Relaxed crystal structures

Ce2Mo3O12 (P-421m), relaxed in r2SCAN:
{"group": "P-42_1m", "cell": {"a": 7.604, "c": 10.9}, "sites": [["Ce", "4e", 0.1904, 0.6904, 0.2624], ["Mo", "2a", 0, 0, 0], ["Mo", "4e", 0.2095, 0.7095, 0.6447], ["O", "4e", 0.1978, 0.6978, 0.4841], ["O", "4e", 0.3709, 0.8709, 0.6892], ["O", "8f", -0.0042, 0.226, 0.7027], ["O", "8f", 0.0418, 0.8155, 0.0937]]}

Ce2Mo3O12 (C2/c), relaxed in r2SCAN:
{"group": "C2/c", "cell": {"a": 7.543, "b": 11.808, "c": 11.936, "beta": 108.27}, "sites": [["Ce", "8f", 0.1707, 0.1236, 0.0902], ["Mo", "4e", 0, 0.8754, 0.25], ["Mo", "8f", 0.1652, 0.3706, 0.575], ["O", "8f", 0.0198, 0.447, 0.9009], ["O", "8f", 0.0621, 0.2742, 0.4605], ["O", "8f", 0.1214, 0.2033, 0.8815], ["O", "8f", 0.1552, 0.0441, 0.4568], ["O", "8f", 0.1637, 0.0375, 0.717], ["O", "8f", 0.2334, 0.1986, 0.2891]]}

Ac2Mo3S12 (C2/c), relaxed in r2SCAN:
{"group": "C2/c", "cell": {"a": 8.966, "b": 15.412, "c": 14.208, "beta": 108.56}, "sites": [["Ac", "8f", 0.1706, 0.1252, 0.0905], ["Mo", "4e", 0, 0.8757, 0.25], ["Mo", "8f", 0.1676, 0.3746, 0.5812], ["S", "8f", -0.0016, 0.4532, 0.8719], ["S", "8f", 0.0394, 0.2957, 0.4565], ["S", "8f", 0.13, 0.203, 0.883], ["S", "8f", 0.158, 0.0453, 0.4658], ["S", "8f", 0.1705, 0.0463, 0.7111], ["S", "8f", 0.1995, 0.2057, 0.2935]]}

Sc2Mo3O12 (P2/c), relaxed in r2SCAN:
{"group": "P2/c", "cell": {"a": 4.829, "b": 5.758, "c": 14.836, "beta": 89.11}, "sites": [["Sc", "4g", 0.5045, 0.6797, 0.087], ["Mo", "4g", -0.0107, 0.1912, 0.086], ["Mo", "2e", 0, 0.8257, 0.25], ["O", "4g", 0.2234, 0.8999, 0.1454], ["O", "4g", 0.1971, 0.1085, 0.3141], ["O", "4g", 0.2122, 0.89, 0.4789], ["O", "4g", 0.2251, 0.3956, 0.1241], ["O", "4g", 0.2431, 0.6434, 0.3011], ["O", "4g", 0.2743, 0.3722, 0.4668]]}

Yb2Mo3O12 (P-421m), relaxed in r2SCAN:
{"group": "P-42_1m", "cell": {"a": 7.29, "c": 10.451}, "sites": [["Yb", "4e", 0.1851, 0.6851, 0.2618], ["Mo", "2a", 0, 0, 0], ["Mo", "4e", 0.206, 0.706, 0.6453], ["O", "4e", 0.1934, 0.6934, 0.4779], ["O", "4e", 0.3743, 0.8743, 0.6917], ["O", "8f", 0.0075, 0.2247, 0.7054], ["O", "8f", 0.0407, 0.8073, 0.0977]]}

Eu2Mo3O12 (C2/c), relaxed in r2SCAN+U:
{"group": "C2/c", "cell": {"a": 7.541, "b": 11.372, "c": 11.61, "beta": 108.81}, "sites": [["Eu", "8f", 0.3343, 0.3767, 0.4095], ["Mo", "4e", 0, 0.1294, 0.25], ["Mo", "8f", 0.1512, 0.3864, 0.0655], ["O", "8f", 0.1688, 0.0402, 0.2205], ["O", "8f", 0.1238, 0.2093, 0.387], ["O", "8f", 0.2429, 0.3099, 0.204], ["O", "8f", 0.358, 0.4587, 0.046], ["O", "8f", -0.0419, 0.4629, 0.0911], ["O", "8f", 0.0558, 0.2824, -0.048]]}

Eu2Mo3O12 (C2/c), relaxed in r2SCAN:
{"group": "C2/c", "cell": {"a": 7.438, "b": 11.435, "c": 11.723, "beta": 108.3}, "sites": [["Eu", "8f", 0.3319, 0.3761, 0.4114], ["Mo", "4e", 0, 0.1263, 0.25], ["Mo", "8f", 0.1616, 0.3749, 0.0747], ["O", "8f", 0.1685, 0.0364, 0.2192], ["O", "8f", 0.1224, 0.2064, 0.3853], ["O", "8f", 0.2593, 0.3003, 0.2116], ["O", "8f", 0.3519, 0.459, 0.0456], ["O", "8f", -0.0274, 0.4536, 0.0987], ["O", "8f", 0.0598, 0.2763, -0.043]]}
